Relaxed surfaces of YCBr (C2/m)

Miller indices refer to the conventional cell with roughly a = 7.0 Å, b = 3.8 Å, c = 9.9 Å, beta = 100.0°. A slab's termination, or an adsorbate's site, needn't be the most stable one. Unless it was free, the lattice is the bulk crystal's, which may come from another functional.

A (001) slab (4 Br, 4 C and 4 Y atoms), relaxed in r2SCAN+rVV10:
12
Lattice="3.7674 0 0 -1.8837 3.4816 0 0 0 31.7649" pbc="T T F"
Br 0 1.977 7.65
Y 1.884 0.878 9.522
C 1.884 2.936 10.601
C 0 0.546 11.359
Y 0 2.603 12.437
Br 1.884 1.504 14.309
Br 0 0.295 17.455
Y 0 2.678 19.328
C 1.884 1.254 20.406
C 1.884 2.345 21.164
Y 0 0.921 22.243
Br 0 3.304 24.115
